Relaxed surfaces of Y4N3O (Pm-3m)

Miller indices refer to the conventional cell with roughly a = 4.9 Å. A slab's termination, or an adsorbate's site, needn't be the most stable one. Unless it was free, the lattice is the bulk crystal's, which may come from another functional.

A (100) slab (9 N, 3 O and 12 Y atoms), relaxed in r2SCAN with the first 8 atoms held:
24
Lattice="4.8643 0 0 0 4.8643 0 0 0 27.4607" pbc="T T F"
O 0 0 12.514
Y 2.432 0 12.514
Y 0 2.432 12.514
N 2.432 2.432 12.514
Y 0 0 14.946
N 2.432 0 14.946
N 0 2.432 14.946
Y 2.432 2.432 14.946
O 0 0 7.738
Y 2.432 0 7.738
Y 0 2.432 7.738
N 2.432 2.432 7.663
N 2.432 0 10.015
N 0 2.432 10.015
Y 0 0 10.112
Y 2.432 2.432 10.104
O 0 0 17.429
Y 2.432 0 17.365
Y 0 2.432 17.365
N 2.432 2.432 17.428
N 2.432 0 19.725
N 0 2.432 19.725
Y 2.432 2.432 19.748
Y 0 0 19.801
